Relaxed structures from a DFT study of the etch step (*NH)2(*O)SiF + CH3F(g) → (*NH)(*O)SiF2 + *NH(CH3) (CH3F breaking the Si-N back bond; NH in place of two of the site's O neighbours) on α-cristobalite SiO2(101) with 4.9 single silanols per nm²

They can include metastable forms and reference structures, such as a clean host or a free molecule. Learned potentials proposed many of the starting structures, and made any amorphous part.

A slab (FH17N2O61Si32), relaxed in r2SCAN+rVV10 with the first 40 atoms held:
113
Lattice="12.8567 0 0 -2.0524 12.6918 0 0 0 20" pbc="T T F"
H 7.08 2.814 6
H 3.353 5.987 6
H -0.375 9.16 6
H 8.755 12.333 6
H 1.73 0.184 6.474
H 10.859 3.357 6.474
H 7.132 6.53 6.474
H 3.405 9.703 6.474
O 5.86 1.102 7.332
O 2.133 4.275 7.332
O 11.262 7.448 7.332
O 7.535 10.621 7.332
Si 6.589 2.542 7.355
Si 2.862 5.715 7.355
Si -0.866 8.888 7.355
Si 8.264 12.061 7.355
Si 2.254 0.295 7.843
O 9.267 0.518 7.774
Si 11.383 3.467 7.843
O 5.539 3.691 7.774
Si 7.656 6.64 7.843
O 1.812 6.864 7.774
Si 3.929 9.813 7.843
O 10.941 10.037 7.774
O 0 2.816 7.898
O 9.129 5.989 7.898
O 5.402 9.162 7.898
O 1.675 12.335 7.898
Si 5.232 0.017 8.345
O 2.383 1.84 8.29
Si 1.505 3.19 8.345
O 11.512 5.013 8.29
Si 10.634 6.363 8.345
O 7.785 8.186 8.29
Si 6.907 9.536 8.345
O 4.058 11.358 8.29
O 7.806 2.577 8.414
O 4.078 5.75 8.414
O 0.351 8.923 8.414
O 9.481 12.096 8.414
Si 10.78 11.24 8.849
Si 9.103 1.716 8.857
O 10.408 2.671 8.865
Si 5.378 4.891 8.853
O 6.679 5.848 8.864
Si 1.649 8.065 8.853
O 2.954 9.018 8.865
O -0.773 12.192 8.864
O 5.243 0.644 9.825
O 1.566 3.888 9.796
O 10.668 7.016 9.818
O 6.894 10.163 9.834
O 10.571 10.676 10.347
O 8.914 1.139 10.362
O 5.204 4.302 10.35
O 1.445 7.496 10.353
O 0.266 2.148 11.199
Si 0.937 3.616 11.246
O 9.184 5.384 11.224
Si 4.617 0.411 11.294
Si 10.001 6.781 11.262
O 5.53 8.475 11.319
Si 6.265 9.917 11.299
O 1.839 11.653 11.309
O 3.543 1.599 11.575
O -0.146 4.757 11.6
O 9.012 8.004 11.61
O 5.213 11.097 11.66
Si 9.517 1.372 11.852
Si 5.711 4.484 11.879
Si 1.952 7.658 11.883
Si -1.746 10.863 11.861
O 11.019 0.801 12.004
O -0.282 10.205 12.017
O 7.189 3.87 12.105
O 3.421 7.021 12.062
O 9.628 2.961 12.162
Si 12.555 1.128 12.324
Si 8.733 4.291 12.338
O 5.798 6.037 12.285
O 2.083 9.212 12.312
O -1.555 12.42 12.256
O 2.108 3.689 12.364
O 11.167 6.759 12.385
Si 4.95 7.411 12.403
O 7.46 9.984 12.39
Si 1.243 10.588 12.378
N 5.83 0.536 12.482
Si 3.359 2.731 12.72
Si -0.377 5.887 12.743
H 5.972 1.477 12.836
O 4.705 3.627 12.829
O 0.905 6.867 12.834
Si 8.781 9.126 12.757
O 10.059 10.119 12.841
Si 5.128 12.249 12.8
N 8.571 0.514 12.978
H 9.078 0.322 13.834
O -0.128 1.822 13.791
O 8.944 4.929 13.822
O 5.029 8.02 13.899
O 1.331 11.248 13.868
O 2.963 2.013 14.131
H 0.77 1.793 14.153
H 9.853 4.916 14.152
O -0.738 5.16 14.156
O 8.454 8.423 14.185
F 4.943 11.502 14.197
H 3.315 1.128 14.281
H -0.371 4.282 14.304
H 8.81 7.545 14.35
H 5.894 8.252 14.253
H 2.067 10.964 14.417

A slab (FH17N2O61Si32), relaxed in r2SCAN+rVV10 with the first 40 atoms held:
113
Lattice="12.8567 0 0 -2.0524 12.6918 0 0 0 25" pbc="T T F"
H 7.08 2.814 6
H 3.353 5.987 6
H -0.375 9.16 6
H 8.755 12.333 6
H 1.73 0.184 6.474
H 10.859 3.357 6.474
H 7.132 6.53 6.474
H 3.405 9.703 6.474
O 5.86 1.102 7.332
O 2.133 4.275 7.332
O 11.262 7.448 7.332
O 7.535 10.621 7.332
Si 6.589 2.542 7.355
Si 2.862 5.715 7.355
Si -0.866 8.888 7.355
Si 8.264 12.061 7.355
Si 2.254 0.295 7.843
O 9.267 0.518 7.774
Si 11.383 3.467 7.843
O 5.539 3.691 7.774
Si 7.656 6.64 7.843
O 1.812 6.864 7.774
Si 3.929 9.813 7.843
O 10.941 10.037 7.774
O 0 2.816 7.898
O 9.129 5.989 7.898
O 5.402 9.162 7.898
O 1.675 12.335 7.898
Si 5.232 0.017 8.345
O 2.383 1.84 8.29
Si 1.505 3.19 8.345
O 11.512 5.013 8.29
Si 10.634 6.363 8.345
O 7.785 8.186 8.29
Si 6.907 9.536 8.345
O 4.058 11.358 8.29
O 7.806 2.577 8.414
O 4.078 5.75 8.414
O 0.351 8.923 8.414
O 9.481 12.096 8.414
Si 10.78 11.239 8.849
Si 9.103 1.716 8.857
O 10.408 2.671 8.865
Si 5.378 4.891 8.853
O 6.679 5.848 8.863
Si 1.649 8.064 8.854
O 2.954 9.018 8.865
O -0.773 12.192 8.865
O 5.243 0.644 9.825
O 1.566 3.888 9.796
O 10.668 7.016 9.819
O 6.894 10.163 9.834
O 10.57 10.676 10.347
O 8.915 1.139 10.362
O 5.204 4.302 10.351
O 1.446 7.498 10.354
O 0.269 2.147 11.201
Si 0.938 3.616 11.247
O 9.185 5.383 11.224
Si 4.618 0.412 11.294
Si 10.001 6.779 11.262
O 5.531 8.474 11.317
Si 6.265 9.917 11.299
O 1.837 11.655 11.311
O 3.544 1.601 11.575
O -0.146 4.756 11.602
O 9.012 8.002 11.611
O 5.211 11.094 11.661
Si 9.517 1.371 11.852
Si 5.711 4.483 11.879
Si 1.953 7.659 11.885
Si -1.746 10.861 11.861
O 11.02 0.801 12.004
O -0.283 10.203 12.014
O 7.19 3.869 12.105
O 3.422 7.024 12.065
O 9.627 2.96 12.164
Si 12.556 1.127 12.324
Si 8.733 4.29 12.338
O 5.798 6.037 12.286
O 2.081 9.213 12.316
O -1.555 12.418 12.257
O 2.109 3.69 12.364
O 11.167 6.758 12.385
Si 4.951 7.412 12.403
O 7.461 9.984 12.389
Si 1.241 10.589 12.379
N 5.832 0.537 12.481
Si 3.36 2.731 12.72
Si -0.376 5.886 12.743
H 5.976 1.479 12.832
O 4.706 3.627 12.83
O 0.906 6.866 12.834
Si 8.78 9.125 12.757
O 10.059 10.117 12.841
Si 5.128 12.249 12.801
N 8.573 0.511 12.978
H 9.084 0.311 13.83
O -0.127 1.819 13.792
O 8.944 4.929 13.821
O 5.034 8.022 13.898
O 1.329 11.252 13.867
O 2.963 2.011 14.131
H 0.772 1.793 14.152
H 9.852 4.915 14.152
O -0.737 5.161 14.158
O 8.45 8.423 14.185
F 4.943 11.503 14.198
H 3.314 1.125 14.279
H -0.366 4.285 14.309
H 5.901 8.249 14.251
H 8.815 7.55 14.356
H 2.044 10.943 14.43

A slab (CF2H20N2O61Si32), relaxed in r2SCAN+rVV10 with the first 40 atoms held:
118
Lattice="12.8567 0 0 -2.0524 12.6918 0 0 0 25" pbc="T T F"
H 7.08 2.814 6
H 3.353 5.987 6
H -0.375 9.16 6
H 8.755 12.333 6
H 1.73 0.184 6.474
H 10.859 3.357 6.474
H 7.132 6.53 6.474
H 3.405 9.703 6.474
O 5.86 1.102 7.332
O 2.133 4.275 7.332
O 11.262 7.448 7.332
O 7.535 10.621 7.332
Si 6.589 2.542 7.355
Si 2.862 5.715 7.355
Si -0.866 8.888 7.355
Si 8.264 12.061 7.355
Si 2.254 0.295 7.843
O 9.267 0.518 7.774
Si 11.383 3.467 7.843
O 5.539 3.691 7.774
Si 7.656 6.64 7.843
O 1.812 6.864 7.774
Si 3.929 9.813 7.843
O 10.941 10.037 7.774
O 0 2.816 7.898
O 9.129 5.989 7.898
O 5.402 9.162 7.898
O 1.675 12.335 7.898
Si 5.232 0.017 8.345
O 2.383 1.84 8.29
Si 1.505 3.19 8.345
O 11.512 5.013 8.29
Si 10.634 6.363 8.345
O 7.785 8.186 8.29
Si 6.907 9.536 8.345
O 4.058 11.358 8.29
O 7.806 2.577 8.414
O 4.078 5.75 8.414
O 0.351 8.923 8.414
O 9.481 12.096 8.414
Si 10.779 11.241 8.841
Si 9.103 1.714 8.858
O 10.407 2.671 8.865
Si 5.377 4.891 8.855
O 6.68 5.846 8.865
Si 1.649 8.066 8.854
O 2.955 9.017 8.865
O -0.772 12.191 8.865
O 5.255 0.634 9.828
O 1.575 3.889 9.796
O 10.651 7.005 9.826
O 6.917 10.156 9.836
O 10.558 10.667 10.331
O 8.922 1.126 10.36
O 5.189 4.317 10.358
O 1.435 7.516 10.359
O 0.287 2.128 11.178
Si 0.955 3.596 11.246
Si 4.656 0.393 11.306
O 9.208 5.366 11.271
Si 10.012 6.769 11.287
O 5.538 8.45 11.291
Si 6.291 9.885 11.295
O 1.891 11.629 11.336
O 3.571 1.569 11.587
O -0.133 4.727 11.616
O 9.024 7.988 11.655
O 5.226 11.052 11.659
Si 9.535 1.345 11.849
Si -1.722 10.852 11.826
Si 5.707 4.468 11.886
Si 1.954 7.657 11.887
O -0.267 10.16 11.945
O 11.044 0.782 11.987
O 3.429 7.023 12.027
O 7.185 3.844 12.068
O 9.624 2.93 12.168
O -1.515 12.406 12.222
Si 12.581 1.106 12.302
O 5.788 6.015 12.334
O 2.125 3.655 12.365
Si 8.723 4.257 12.354
O 11.204 6.752 12.382
Si 4.959 7.398 12.386
O 2.073 9.197 12.373
O 7.47 9.934 12.402
Si 1.237 10.585 12.383
N 5.882 0.517 12.482
Si 3.374 2.697 12.731
H 6.034 1.457 12.834
O 4.714 3.603 12.839
Si -0.356 5.862 12.75
O 0.93 6.84 12.84
Si 8.823 9.131 12.79
O 10.093 10.134 12.831
Si 5.16 12.208 12.8
N 8.615 0.454 12.974
H 9.158 0.21 13.795
O -0.098 1.792 13.773
O 1.277 11.318 13.831
O 8.849 4.845 13.859
O 5.175 7.985 13.885
H 0.804 1.775 14.127
O 2.978 1.969 14.136
H 4.852 8.866 14.097
H 9.737 5.011 14.197
O -0.703 5.159 14.177
H -0.864 8.64 14.192
F 4.996 11.417 14.179
H 3.307 1.069 14.26
H -0.395 4.255 14.305
O 8.725 8.513 14.282
H 7.953 7.976 14.487
H 0.962 10.788 14.58
C -0.875 8.742 15.275
H 11.08 9.256 15.599
F 0.24 9.521 15.655
H -0.778 7.771 15.756

A slab (CF2H20N2O61Si32), relaxed in r2SCAN+rVV10 with the first 40 atoms held:
118
Lattice="12.8567 0 0 -2.0524 12.6918 0 0 0 25" pbc="T T F"
H 7.08 2.814 6
H 3.353 5.987 6
H -0.375 9.16 6
H 8.755 12.333 6
H 1.73 0.184 6.474
H 10.859 3.357 6.474
H 7.132 6.53 6.474
H 3.405 9.703 6.474
O 5.86 1.102 7.332
O 2.133 4.275 7.332
O 11.262 7.448 7.332
O 7.535 10.621 7.332
Si 6.589 2.542 7.355
Si 2.862 5.715 7.355
Si -0.866 8.888 7.355
Si 8.264 12.061 7.355
Si 2.254 0.295 7.843
O 9.267 0.518 7.774
Si 11.383 3.467 7.843
O 5.539 3.691 7.774
Si 7.656 6.64 7.843
O 1.812 6.864 7.774
Si 3.929 9.813 7.843
O 10.941 10.037 7.774
O 0 2.816 7.898
O 9.129 5.989 7.898
O 5.402 9.162 7.898
O 1.675 12.335 7.898
Si 5.232 0.017 8.345
O 2.383 1.84 8.29
Si 1.505 3.19 8.345
O 11.512 5.013 8.29
Si 10.634 6.363 8.345
O 7.785 8.186 8.29
Si 6.907 9.536 8.345
O 4.058 11.358 8.29
O 7.806 2.577 8.414
O 4.078 5.75 8.414
O 0.351 8.923 8.414
O 9.481 12.096 8.414
Si 1.649 8.066 8.849
Si 10.781 11.24 8.847
Si 9.102 1.715 8.858
O 10.407 2.67 8.864
Si 5.376 4.892 8.853
O 6.679 5.847 8.865
O 2.954 9.017 8.866
O -0.772 12.193 8.864
O 5.251 0.643 9.825
O 1.578 3.891 9.794
O 10.653 7.003 9.827
O 6.905 10.153 9.837
O 1.436 7.495 10.346
O 10.581 10.677 10.345
O 8.917 1.129 10.36
O 5.185 4.314 10.353
O 0.282 2.136 11.177
Si 0.953 3.604 11.242
Si 4.647 0.397 11.3
O 9.201 5.379 11.279
Si 10.014 6.778 11.29
O 5.531 8.459 11.314
Si 6.289 9.892 11.304
O 1.881 11.633 11.315
O 3.561 1.572 11.591
O -0.131 4.739 11.606
O 9.035 8.005 11.652
O 5.226 11.062 11.667
Si 9.531 1.355 11.848
Si 5.712 4.466 11.876
Si 1.961 7.642 11.866
Si -1.715 10.865 11.85
O 11.038 0.788 11.984
O 3.431 6.998 12.024
O -0.252 10.199 11.988
O 7.185 3.832 12.053
O 9.629 2.942 12.162
O -1.52 12.423 12.243
Si 12.572 1.121 12.305
O 5.803 6.014 12.318
O 2.104 9.189 12.325
O 2.123 3.666 12.361
Si 8.718 4.262 12.353
O 11.204 6.749 12.386
Si 4.959 7.387 12.39
O 7.477 9.949 12.398
Si 1.268 10.575 12.379
N 5.87 0.524 12.478
Si 3.371 2.709 12.728
H 6.023 1.468 12.82
O 4.714 3.61 12.833
Si -0.353 5.866 12.75
O 0.933 6.85 12.835
Si 8.826 9.14 12.797
O 10.096 10.141 12.842
Si 5.155 12.224 12.8
N 8.604 0.476 12.976
H 9.137 0.252 13.809
O -0.12 1.828 13.769
O 8.813 4.835 13.864
O 5.15 7.944 13.903
O 1.358 11.225 13.869
H 0.774 1.798 14.139
O 2.973 1.999 14.142
H -0.434 4.212 14.247
O -0.658 5.147 14.176
H 9.682 5.078 14.203
H 4.697 8.748 14.184
F 4.97 11.455 14.188
H 3.328 1.116 14.299
O 8.691 8.51 14.278
H 7.877 8.041 14.482
H 2.013 10.827 14.459
H 2.742 7.448 15.133
H 1.278 8.48 15.178
F 3.063 9.448 15.27
C 2.273 8.319 15.587
H 2.246 8.233 16.671

A slab (CF2H20N2O61Si32), relaxed in r2SCAN+rVV10 with the first 40 atoms held:
118
Lattice="12.8567 0 0 -2.0524 12.6918 0 0 0 25" pbc="T T F"
H 7.08 2.814 6
H 3.353 5.987 6
H -0.375 9.16 6
H 8.755 12.333 6
H 1.73 0.184 6.474
H 10.859 3.357 6.474
H 7.132 6.53 6.474
H 3.405 9.703 6.474
O 5.86 1.102 7.332
O 2.133 4.275 7.332
O 11.262 7.448 7.332
O 7.535 10.621 7.332
Si 6.589 2.542 7.355
Si 2.862 5.715 7.355
Si -0.866 8.888 7.355
Si 8.264 12.061 7.355
Si 2.254 0.295 7.843
O 9.267 0.518 7.774
Si 11.383 3.467 7.843
O 5.539 3.691 7.774
Si 7.656 6.64 7.843
O 1.812 6.864 7.774
Si 3.929 9.813 7.843
O 10.941 10.037 7.774
O 0 2.816 7.898
O 9.129 5.989 7.898
O 5.402 9.162 7.898
O 1.675 12.335 7.898
Si 5.232 0.017 8.345
O 2.383 1.84 8.29
Si 1.505 3.19 8.345
O 11.512 5.013 8.29
Si 10.634 6.363 8.345
O 7.785 8.186 8.29
Si 6.907 9.536 8.345
O 4.058 11.358 8.29
O 7.806 2.577 8.414
O 4.078 5.75 8.414
O 0.351 8.923 8.414
O 9.481 12.096 8.414
Si 5.378 4.894 8.848
Si 10.78 11.238 8.848
Si 9.103 1.715 8.857
O 10.407 2.671 8.866
O 6.681 5.848 8.865
Si 1.649 8.064 8.851
O 2.953 9.018 8.864
O -0.774 12.194 8.863
O 5.232 0.636 9.839
O 1.565 3.884 9.797
O 10.647 7.009 9.824
O 6.927 10.17 9.827
O 5.199 4.314 10.347
O 1.445 7.479 10.342
O 10.58 10.661 10.34
O 8.914 1.127 10.358
O 0.236 2.153 11.191
Si 0.928 3.612 11.243
Si 4.607 0.396 11.311
O 9.224 5.386 11.298
Si 10.02 6.796 11.293
O 5.519 8.474 11.263
Si 6.284 9.901 11.275
O 1.812 11.646 11.294
O -0.141 4.763 11.602
O 9.024 8.012 11.65
O 5.217 11.073 11.621
O 3.568 1.599 11.657
Si 9.521 1.345 11.849
Si 5.731 4.494 11.863
Si 1.97 7.651 11.864
Si -1.73 10.854 11.851
O 11.022 0.768 12.002
O 3.444 7.012 12.028
O -0.285 10.158 12.018
O 7.198 3.855 12.071
O 9.623 2.93 12.165
O -1.524 12.417 12.211
Si 12.561 1.107 12.308
O 5.832 6.046 12.289
O 2.108 9.209 12.27
O 2.097 3.665 12.359
Si 8.737 4.265 12.36
O 11.213 6.789 12.383
Si 4.973 7.409 12.36
O 7.447 9.951 12.395
Si 1.236 10.572 12.369
N 5.815 0.445 12.518
Si -0.351 5.895 12.748
Si 3.378 2.773 12.761
O 4.72 3.678 12.835
O 0.947 6.857 12.834
Si 8.801 9.146 12.794
O 10.059 10.158 12.841
Si 5.144 12.198 12.784
N 8.584 0.465 12.979
H 5.832 1.295 13.071
H 9.156 0.163 13.76
O -0.121 1.781 13.785
O 8.851 4.813 13.883
O 5.211 7.991 13.861
O 1.285 11.183 13.869
H 4.882 8.867 14.08
H 2.089 11.637 14.134
H 0.747 1.681 14.197
O 3.031 2.172 14.23
H 9.727 5.074 14.196
O -0.701 5.174 14.164
F 4.997 11.382 14.159
H -0.368 4.279 14.293
O 8.644 8.513 14.272
H 7.808 8.078 14.464
H 3.774 1.976 14.811
H 7.591 2.518 14.895
H 6.323 3.778 14.987
F 5.703 1.855 15.224
C 6.692 2.848 15.413
H 6.866 2.943 16.482

A slab (CF2H20N2O61Si32), relaxed in r2SCAN+rVV10 with the first 40 atoms held:
118
Lattice="12.8567 0 0 -2.0524 12.6918 0 0 0 25" pbc="T T F"
H 7.08 2.814 6
H 3.353 5.987 6
H -0.375 9.16 6
H 8.755 12.333 6
H 1.73 0.184 6.474
H 10.859 3.357 6.474
H 7.132 6.53 6.474
H 3.405 9.703 6.474
O 5.86 1.102 7.332
O 2.133 4.275 7.332
O 11.262 7.448 7.332
O 7.535 10.621 7.332
Si 6.589 2.542 7.355
Si 2.862 5.715 7.355
Si -0.866 8.888 7.355
Si 8.264 12.061 7.355
Si 2.254 0.295 7.843
O 9.267 0.518 7.774
Si 11.383 3.467 7.843
O 5.539 3.691 7.774
Si 7.656 6.64 7.843
O 1.812 6.864 7.774
Si 3.929 9.813 7.843
O 10.941 10.037 7.774
O 0 2.816 7.898
O 9.129 5.989 7.898
O 5.402 9.162 7.898
O 1.675 12.335 7.898
Si 5.232 0.017 8.345
O 2.383 1.84 8.29
Si 1.505 3.19 8.345
O 11.512 5.013 8.29
Si 10.634 6.363 8.345
O 7.785 8.186 8.29
Si 6.907 9.536 8.345
O 4.058 11.358 8.29
O 7.806 2.577 8.414
O 4.078 5.75 8.414
O 0.351 8.923 8.414
O 9.481 12.096 8.414
Si 5.378 4.894 8.847
Si 10.78 11.238 8.847
Si 9.102 1.714 8.857
O 10.407 2.67 8.865
O 6.68 5.849 8.865
Si 1.649 8.064 8.851
O 2.954 9.018 8.865
O -0.774 12.193 8.863
O 5.234 0.637 9.838
O 1.565 3.882 9.798
O 10.648 7.011 9.823
O 6.926 10.169 9.827
O 5.201 4.312 10.346
O 1.444 7.481 10.342
O 10.578 10.658 10.338
O 8.912 1.126 10.358
O 0.24 2.149 11.195
Si 0.931 3.607 11.247
Si 4.61 0.395 11.311
O 9.229 5.383 11.295
Si 10.023 6.794 11.292
O 5.522 8.474 11.268
Si 6.288 9.901 11.279
O 1.821 11.643 11.294
O -0.136 4.759 11.608
O 5.222 11.073 11.626
O 3.568 1.595 11.654
O 9.024 8.007 11.652
Si 9.524 1.343 11.847
Si -1.726 10.848 11.848
Si 5.736 4.491 11.86
Si 1.972 7.65 11.863
O 11.023 0.761 11.994
O 3.446 7.009 12.021
O -0.28 10.152 12.007
O 7.203 3.852 12.067
O 9.631 2.928 12.163
O -1.521 12.411 12.21
Si 12.562 1.099 12.307
O 5.835 6.043 12.287
O 2.112 9.206 12.275
O 2.1 3.659 12.364
Si 8.742 4.262 12.356
O 11.216 6.788 12.381
Si 4.974 7.405 12.359
O 7.453 9.95 12.395
Si 1.238 10.569 12.366
N 5.816 0.446 12.52
Si 3.383 2.768 12.761
O 4.726 3.673 12.831
Si -0.348 5.895 12.75
O 0.951 6.856 12.834
Si 8.806 9.143 12.795
O 10.067 10.151 12.84
Si 5.147 12.199 12.788
N 8.584 0.471 12.979
H 5.845 1.307 13.056
H 9.149 0.184 13.772
O -0.127 1.767 13.786
O 8.855 4.811 13.88
O 5.207 7.98 13.864
O 1.279 11.182 13.866
H 4.867 8.851 14.088
H 2.061 11.679 14.121
H 0.733 1.652 14.209
O 3.051 2.164 14.232
H 9.731 5.068 14.194
O -0.704 5.181 14.168
F 5.003 11.387 14.163
H -0.356 4.294 14.312
O 8.652 8.511 14.274
H 7.821 8.066 14.466
H 3.803 1.986 14.808
H 7.57 2.574 14.901
H 6.273 3.8 15.023
F 5.7 1.86 15.231
C 6.668 2.873 15.43
H 6.846 2.953 16.5

A slab (CF2H20N2O61Si32), relaxed in r2SCAN+rVV10 with the first 40 atoms held:
118
Lattice="12.8567 0 0 -2.0524 12.6918 0 0 0 25" pbc="T T F"
H 7.08 2.814 6
H 3.353 5.987 6
H -0.375 9.16 6
H 8.755 12.333 6
H 1.73 0.184 6.474
H 10.859 3.357 6.474
H 7.132 6.53 6.474
H 3.405 9.703 6.474
O 5.86 1.102 7.332
O 2.133 4.275 7.332
O 11.262 7.448 7.332
O 7.535 10.621 7.332
Si 6.589 2.542 7.355
Si 2.862 5.715 7.355
Si -0.866 8.888 7.355
Si 8.264 12.061 7.355
Si 2.254 0.295 7.843
O 9.267 0.518 7.774
Si 11.383 3.467 7.843
O 5.539 3.691 7.774
Si 7.656 6.64 7.843
O 1.812 6.864 7.774
Si 3.929 9.813 7.843
O 10.941 10.037 7.774
O 0 2.816 7.898
O 9.129 5.989 7.898
O 5.402 9.162 7.898
O 1.675 12.335 7.898
Si 5.232 0.017 8.345
O 2.383 1.84 8.29
Si 1.505 3.19 8.345
O 11.512 5.013 8.29
Si 10.634 6.363 8.345
O 7.785 8.186 8.29
Si 6.907 9.536 8.345
O 4.058 11.358 8.29
O 7.806 2.577 8.414
O 4.078 5.75 8.414
O 0.351 8.923 8.414
O 9.481 12.096 8.414
Si 10.77 11.237 8.848
Si 9.103 1.716 8.854
O 10.408 2.67 8.862
Si 5.377 4.892 8.85
O 6.679 5.848 8.862
Si 1.647 8.058 8.854
O 2.95 9.019 8.868
O -0.772 12.181 8.867
O 1.598 3.907 9.785
O 10.717 7.05 9.798
O 6.901 10.161 9.841
O 5.243 0.581 9.866
O 5.212 4.297 10.348
O 1.459 7.425 10.329
O 10.466 10.689 10.335
O 8.911 1.162 10.365
O 9.165 5.443 11.122
O 0.446 2.071 11.165
Si 1.015 3.578 11.241
Si 10.046 6.794 11.23
Si 4.624 0.361 11.349
O 5.618 8.421 11.32
Si 6.341 9.868 11.323
O 1.834 11.617 11.424
O 3.589 1.586 11.602
O -0.147 4.633 11.613
O 9.077 8.017 11.605
O 11.103 0.822 11.778
Si 9.626 1.475 11.789
O -0.323 10.119 11.781
Si 11.093 10.821 11.817
O 5.309 11.022 11.776
Si 5.755 4.461 11.864
Si 1.953 7.579 11.865
O 9.746 3.071 12.032
O 7.25 3.852 12.04
O 3.459 7.024 12.046
Si 12.617 1.084 12.245
Si 8.779 4.343 12.242
O 2.189 3.702 12.349
O 5.84 6.006 12.298
O 1.966 9.121 12.293
O -1.53 12.36 12.255
O 11.204 6.69 12.353
Si 4.99 7.38 12.402
O 7.539 9.967 12.405
Si 1.132 10.494 12.37
N 5.813 0.413 12.6
H 6.401 1.24 12.58
Si 3.423 2.731 12.737
Si -0.363 5.789 12.728
O 4.783 3.604 12.837
O 0.95 6.721 12.81
Si 8.843 9.095 12.786
O 10.112 10.091 12.878
N 8.779 0.802 13.115
Si 4.606 11.7 13.05
H 7.149 12.61 13.375
F 3.478 10.695 13.558
O -0.175 1.792 13.718
O 8.989 4.989 13.725
O 5.085 7.999 13.894
O 0.886 11.046 13.882
H 7.895 2.429 14.14
H 9.898 4.957 14.061
O -0.766 5.088 14.146
H 0.682 1.719 14.16
O 2.997 2.068 14.163
O 8.507 8.351 14.189
C 8.607 1.626 14.329
H -0.432 4.195 14.287
H 8.817 7.446 14.301
H 5.962 8.138 14.267
H 3.458 1.263 14.416
F 5.479 11.655 14.372
H 1.623 10.901 14.479
H 9.541 2.078 14.678
H 8.206 1.008 15.128

A slab (CF2H20N2O61Si32), relaxed in r2SCAN+rVV10 with the first 40 atoms held:
118
Lattice="12.8567 0 0 -2.0524 12.6918 0 0 0 25" pbc="T T F"
H 7.08 2.814 6
H 3.353 5.987 6
H -0.375 9.16 6
H 8.755 12.333 6
H 1.73 0.184 6.474
H 10.859 3.357 6.474
H 7.132 6.53 6.474
H 3.405 9.703 6.474
O 5.86 1.102 7.332
O 2.133 4.275 7.332
O 11.262 7.448 7.332
O 7.535 10.621 7.332
Si 6.589 2.542 7.355
Si 2.862 5.715 7.355
Si -0.866 8.888 7.355
Si 8.264 12.061 7.355
Si 2.254 0.295 7.843
O 9.267 0.518 7.774
Si 11.383 3.467 7.843
O 5.539 3.691 7.774
Si 7.656 6.64 7.843
O 1.812 6.864 7.774
Si 3.929 9.813 7.843
O 10.941 10.037 7.774
O 0 2.816 7.898
O 9.129 5.989 7.898
O 5.402 9.162 7.898
O 1.675 12.335 7.898
Si 5.232 0.017 8.345
O 2.383 1.84 8.29
Si 1.505 3.19 8.345
O 11.512 5.013 8.29
Si 10.634 6.363 8.345
O 7.785 8.186 8.29
Si 6.907 9.536 8.345
O 4.058 11.358 8.29
O 7.806 2.577 8.414
O 4.078 5.75 8.414
O 0.351 8.923 8.414
O 9.481 12.096 8.414
Si 10.77 11.237 8.848
Si 9.103 1.716 8.854
O 10.408 2.671 8.862
Si 5.377 4.892 8.85
O 6.679 5.848 8.863
Si 1.647 8.058 8.854
O 2.95 9.019 8.868
O -0.772 12.181 8.867
O 1.597 3.909 9.783
O 10.717 7.049 9.798
O 6.902 10.159 9.842
O 5.243 0.582 9.865
O 5.21 4.297 10.348
O 1.457 7.426 10.33
O 10.466 10.693 10.337
O 8.912 1.163 10.366
O 9.158 5.446 11.122
O 0.441 2.073 11.159
Si 1.01 3.58 11.237
Si 10.043 6.795 11.229
Si 4.622 0.363 11.348
O 5.608 8.431 11.326
Si 6.341 9.872 11.325
O 1.833 11.618 11.422
O 3.586 1.589 11.598
O -0.153 4.634 11.607
O 9.077 8.02 11.602
O 11.099 0.829 11.79
Si 9.621 1.479 11.792
O -0.325 10.125 11.788
Si 11.091 10.826 11.821
O 5.319 11.038 11.774
Si 5.749 4.465 11.865
Si 1.947 7.579 11.867
O 9.739 3.075 12.035
O 7.243 3.855 12.044
O 3.453 7.025 12.048
Si 12.615 1.091 12.247
Si 8.772 4.348 12.244
O 2.183 3.704 12.346
O 5.835 6.01 12.295
O 1.96 9.121 12.298
O -1.534 12.365 12.259
O 11.199 6.689 12.354
Si 4.984 7.384 12.404
O 7.538 9.965 12.408
Si 1.132 10.498 12.373
N 5.808 0.417 12.6
H 6.389 1.25 12.585
Si 3.417 2.732 12.734
Si -0.368 5.786 12.726
O 4.775 3.608 12.837
O 0.945 6.719 12.809
Si 8.843 9.094 12.786
O 10.109 10.094 12.88
Si 4.61 11.709 13.049
N 8.77 0.805 13.116
H 7.148 12.617 13.381
F 3.486 10.694 13.543
O -0.167 1.807 13.716
O 8.984 4.997 13.726
O 5.078 7.994 13.9
O 0.895 11.057 13.884
H 0.697 1.747 14.147
H 7.855 2.413 14.146
H 9.893 4.963 14.061
O -0.769 5.078 14.141
O 2.986 2.065 14.157
O 8.514 8.345 14.188
C 8.594 1.632 14.327
H -0.447 4.178 14.269
H 8.81 7.434 14.289
H 5.954 8.135 14.275
H 3.428 1.244 14.396
F 5.474 11.662 14.377
H 1.629 10.901 14.482
H 9.52 2.114 14.658
H 8.225 1.008 15.137
